Relaxed structures from a DFT study of Mn on Ga's site at the intrinsic stacking fault on (111) in GaSb (F-43m)

They can include metastable forms and reference structures, such as a clean host or a free molecule. Learned potentials proposed many of the starting structures, and made any amorphous part.

A guest at one site (Ga95MnSb96, charge -1, net moment 5 μB), relaxed in r2SCAN:
192
Lattice="13.009 -7.5107 0 0 15.0215 0 0 0 28.3559" pbc="T T T"
Sb 6.504 -3.754 2.634
Sb 10.849 -3.763 2.627
Sb 4.325 -0.002 2.627
Sb 8.673 0 2.636
Sb 2.16 3.748 2.627
Sb 6.505 3.757 2.634
Sb 10.844 3.767 2.627
Sb 0 7.51 2.633
Sb 4.336 7.511 2.636
Sb 8.684 7.508 2.627
Sb 2.165 11.278 2.627
Sb 0 0.001 2.662
Ga 8.677 -5.009 3.508
Ga 10.842 -1.262 3.51
Ga 2.15 -1.24 3.54
Ga 6.496 -1.246 3.511
Ga 0.001 2.482 3.539
Ga 4.332 2.502 3.508
Ga 8.682 2.51 3.51
Ga 2.168 6.25 3.51
Ga 6.514 6.265 3.51
Ga 10.86 6.271 3.54
Ga 0 10.02 3.508
Ga 4.328 10.021 3.511
Sb 8.674 -5.007 6.17
Sb 2.18 -1.258 6.193
Sb 6.504 -1.252 6.172
Sb 10.842 -1.251 6.172
Sb 0 2.518 6.192
Sb 4.335 2.504 6.17
Sb 8.671 2.505 6.172
Sb 2.167 6.26 6.172
Sb 6.505 6.258 6.172
Sb 10.829 6.253 6.192
Sb 0 10.016 6.17
Sb 4.337 10.016 6.172
Ga 10.842 -6.259 7.059
Ga 4.344 -2.507 7.071
Ga 8.674 -2.504 7.054
Ga 2.167 1.252 7.059
Ga 6.504 1.252 7.055
Ga 10.841 1.254 7.054
Ga 0 5.016 7.07
Ga 4.336 5.007 7.054
Ga 8.666 5.004 7.071
Ga 2.168 8.765 7.054
Ga 6.506 8.763 7.054
Ga 0 12.52 7.059
Sb 10.839 -6.258 9.715
Sb 4.342 -2.506 9.724
Sb 8.673 -2.503 9.712
Sb 2.169 1.253 9.715
Sb 6.504 1.252 9.712
Sb 10.84 1.253 9.712
Sb 0 5.014 9.723
Sb 4.336 5.008 9.712
Sb 8.667 5.004 9.723
Sb 2.168 8.763 9.712
Sb 6.504 8.763 9.712
Sb 0 12.517 9.715
Ga 6.509 -3.757 10.609
Ga 10.841 -3.754 10.604
Ga 0 0.001 10.602
Ga 4.337 0.001 10.604
Ga 8.673 0.001 10.602
Ga 2.169 3.757 10.604
Ga 6.5 3.754 10.609
Ga 10.841 3.755 10.604
Ga 0 7.517 10.608
Ga 4.337 7.512 10.602
Ga 8.672 7.512 10.604
Ga 2.169 11.266 10.604
Sb 6.506 -3.757 13.279
Sb 10.839 -3.755 13.274
Sb -0.001 0 13.273
Sb 4.336 0.001 13.275
Sb 8.672 0 13.274
Sb 2.168 3.756 13.275
Sb 6.501 3.754 13.278
Sb 10.841 3.755 13.275
Sb -0.001 7.514 13.278
Sb 4.336 7.511 13.274
Sb 8.672 7.512 13.275
Sb 2.167 11.266 13.275
Ga 10.84 -6.259 14.169
Ga 4.335 -2.504 14.166
Ga 8.673 -2.503 14.172
Ga 13.008 -2.504 14.166
Ga 2.166 1.251 14.169
Ga 6.503 1.25 14.172
Ga 10.838 1.252 14.172
Ga 4.334 5.008 14.172
Ga 8.671 5.007 14.166
Ga 13.008 5.007 14.169
Ga 2.168 8.763 14.172
Ga 6.503 8.761 14.172
Sb 10.842 -6.259 16.837
Sb 4.334 -2.501 16.833
Sb 8.673 -2.502 16.839
Sb 2.168 1.252 16.837
Sb 6.505 1.252 16.839
Sb 10.841 1.253 16.839
Sb 0.001 5.005 16.832
Sb 4.337 5.008 16.839
Sb 8.676 5.009 16.832
Sb 2.169 8.763 16.839
Sb 6.505 8.763 16.839
Sb 0.001 12.519 16.837
Ga 6.502 -3.752 17.724
Ga 10.843 -3.755 17.729
Ga 0.001 0.001 17.732
Ga 4.336 0.001 17.729
Ga 8.674 0.001 17.731
Ga 2.168 3.756 17.729
Ga 6.51 3.759 17.723
Ga 10.842 3.757 17.729
Ga 0.001 7.507 17.723
Ga 4.337 7.512 17.731
Ga 8.675 7.511 17.729
Ga 2.169 11.268 17.729
Sb 6.496 -3.75 20.372
Sb 10.841 -3.758 20.379
Sb 0 0 20.383
Sb 4.333 0.001 20.379
Sb 8.672 0 20.382
Sb 2.167 3.753 20.379
Sb 6.512 3.76 20.372
Sb 10.843 3.758 20.379
Sb 0 7.502 20.372
Sb 4.336 7.511 20.382
Sb 8.676 7.512 20.379
Sb 2.166 11.268 20.379
Ga 8.663 -5.001 21.253
Ga 2.167 -1.251 21.278
Ga 10.84 -1.255 21.266
Ga 6.501 -1.249 21.267
Ga 0 2.503 21.278
Ga 4.346 2.51 21.253
Ga 8.677 2.506 21.266
Ga 2.169 6.255 21.266
Ga 6.508 6.262 21.266
Ga 10.842 6.26 21.278
Ga 0 10.004 21.253
Ga 4.333 10.016 21.267
Sb 8.661 -5 23.899
Sb 10.841 -1.258 23.919
Sb 2.158 -1.246 23.929
Sb 6.498 -1.248 23.919
Sb 0 2.493 23.928
Sb 4.347 2.511 23.899
Sb 8.678 2.507 23.919
Sb 2.168 6.253 23.919
Sb 6.51 6.263 23.919
Sb 10.85 6.265 23.928
Sb 0 10.001 23.899
Sb 4.33 10.018 23.919
Ga 10.816 -6.244 24.815
Ga 4.327 -2.498 24.809
Ga 8.666 -2.503 24.801
Ga 10.844 1.246 24.801
Ga 2.194 1.267 24.815
Ga 6.508 1.258 24.801
Ga 0 4.997 24.808
Ga 4.344 5.008 24.801
Ga 8.682 5.013 24.808
Ga 2.165 8.757 24.801
Ga 6.501 8.769 24.801
Ga 0 12.489 24.815
Sb 10.824 -6.249 27.446
Sb 2.185 1.262 27.446
Sb 0 12.498 27.446
Sb 4.32 -2.494 27.463
Sb 8.658 -2.492 27.456
Sb 10.838 1.233 27.455
Sb 6.521 1.26 27.455
Sb 0 4.989 27.462
Sb 4.351 5.019 27.455
Sb 8.688 5.017 27.462
Sb 2.17 8.745 27.455
Sb 6.487 8.77 27.456
Ga 10.815 -3.766 28.316
Ga 6.49 -3.746 28.33
Mn 0 0 28.339
Ga 4.34 0.029 28.317
Ga 8.672 0 28.334
Ga 2.194 3.745 28.317
Ga 10.864 3.738 28.316
Ga 6.519 3.764 28.33
Ga 0 7.495 28.33
Ga 4.336 7.511 28.334
Ga 8.669 7.54 28.317
Ga 2.145 11.249 28.317
